Relaxed crystal structures

Sc3MoO6 (R-3), relaxed in r2SCAN:
{"group": "R-3", "cell": {"a": 8.906, "c": 10.468}, "sites": [["Sc", "18f", 0.0412, 0.2663, 0.2072], ["Mo", "3a", 0, 0, 0], ["Mo", "3b", 0, 0, 0.5], ["O", "18f", 0.0214, 0.2169, 0.4004], ["O", "18f", 0.0272, 0.1875, 0.8685]]}

La3AlO6 (R-3), relaxed in r2SCAN:
{"group": "R-3", "cell": {"a": 9.838, "c": 10.968}, "sites": [["La", "18f", 0.0418, 0.2677, 0.199], ["Al", "3a", 0, 0, 0], ["Al", "3b", 0, 0, 0.5], ["O", "18f", 0.0264, 0.1759, 0.8973], ["O", "18f", 0.0313, 0.1883, 0.4043]]}

La3RhO6 (R-3), relaxed in r2SCAN:
{"group": "R-3", "cell": {"a": 10.173, "c": 10.376}, "sites": [["La", "18f", 0.0477, 0.2686, 0.1805], ["Rh", "3a", 0, 0, 0], ["Rh", "3b", 0, 0, 0.5], ["O", "18f", 0.0308, 0.194, 0.904], ["O", "18f", 0.0394, 0.1989, 0.3992]]}

Rb3SnBr6 (R-3), relaxed in r2SCAN:
{"group": "R-3", "cell": {"a": 13.25, "c": 16.342}, "sites": [["Rb", "18f", 0.019, 0.3848, 0.2562], ["Sn", "3a", 0, 0, 0], ["Sn", "3b", 0, 0, 0.5], ["Br", "18f", 0.0206, 0.1975, 0.3991], ["Br", "18f", 0.041, 0.8621, 0.9068]]}
